Relaxed point defects in Nb5B6 (Cmmm)

Each is one defect in a periodic cell, named by the atoms that it adds and removes. Nearby atoms may have rearranged, and its site needn't be the most stable one. Unless it was free, the lattice is the bulk crystal's, which may come from another functional.

Sb in place of one Nb atom (B54Nb44Sb), relaxed in r2SCAN:
99
Lattice="9.4618 0 0 0 0 -9.9161 -4.7309 11.4011 0" pbc="T T T"
Nb 3.154 -0.001 -9.914
Nb 6.308 -0.001 -9.914
Nb 4.731 2.605 -9.911
B 4.731 5.185 -9.914
B 1.58 0.882 -8.263
B 4.731 0.902 -8.263
B 7.882 0.882 -8.263
B 0 1.706 -8.263
B 3.149 1.857 -8.263
B 6.313 1.857 -8.263
Sb 0 4.334 -8.263
Nb 3.128 4.438 -8.263
Nb 6.334 4.438 -8.263
Nb -1.56 6.946 -8.263
Nb 1.56 6.946 -8.263
Nb 4.731 6.964 -8.263
B -1.573 9.529 -8.263
B 1.573 9.529 -8.263
B 4.731 9.527 -8.263
B -3.149 10.481 -8.263
B 0 10.492 -8.263
B 3.149 10.481 -8.263
Nb 3.154 -0.001 -6.613
Nb 6.308 -0.001 -6.613
Nb 1.565 2.593 -6.609
Nb 4.731 2.605 -6.616
Nb 7.897 2.593 -6.609
B 4.731 5.185 -6.613
B 3.162 6.221 -6.604
B 6.3 6.221 -6.604
Nb -3.15 8.789 -6.611
Nb 0 8.798 -6.603
Nb 3.15 8.789 -6.611
Nb 4.731 11.379 -6.607
B -1.609 5.231 -6.533
B 1.609 5.231 -6.533
B 0 6.272 -6.548
B 1.575 0.903 -4.96
B 4.731 0.909 -4.959
B 7.887 0.903 -4.96
B 3.15 1.87 -4.969
B 6.312 1.87 -4.969
Nb 3.158 4.433 -4.955
Nb 6.304 4.433 -4.955
Nb 4.731 6.971 -4.953
B -1.577 9.546 -4.959
B 1.577 9.546 -4.959
B 4.731 9.53 -4.962
B -3.152 10.498 -4.957
B 0 10.507 -4.962
B 3.152 10.498 -4.957
B 0 1.861 -4.947
Nb 0 4.439 -4.917
Nb -1.582 6.987 -4.943
Nb 1.582 6.987 -4.943
Nb 3.153 0.008 -3.305
Nb 6.309 0.008 -3.305
Nb 1.58 2.601 -3.305
Nb 4.731 2.603 -3.305
Nb 7.882 2.601 -3.305
B -1.584 5.195 -3.305
B 1.584 5.195 -3.305
B 4.731 5.188 -3.305
B 0 6.233 -3.305
B 3.161 6.213 -3.305
B 6.301 6.213 -3.305
Nb -3.155 8.8 -3.305
Nb 0 8.813 -3.305
Nb 3.155 8.8 -3.305
Nb 4.731 11.395 -3.305
B 1.575 0.903 -1.651
B 4.731 0.909 -1.651
B 7.887 0.903 -1.651
B 0 1.861 -1.663
Nb 0 4.439 -1.694
Nb 3.158 4.433 -1.656
Nb 6.304 4.433 -1.656
Nb -1.582 6.987 -1.668
Nb 1.582 6.987 -1.668
Nb 4.731 6.971 -1.657
B -1.577 9.546 -1.652
B 1.577 9.546 -1.652
B -3.152 10.498 -1.653
B 3.152 10.498 -1.653
B 3.15 1.87 -1.642
B 6.312 1.87 -1.642
B 4.731 9.53 -1.649
B 0 10.507 -1.649
B -1.609 5.231 -0.078
B 1.609 5.231 -0.078
B 0 6.272 -0.063
Nb 1.565 2.593 -0.002
Nb 7.897 2.593 -0.002
B 3.162 6.221 -0.006
B 6.3 6.221 -0.006
Nb -3.15 8.789 0
Nb 0 8.798 -0.008
Nb 3.15 8.789 0
Nb 4.731 11.379 -0.003
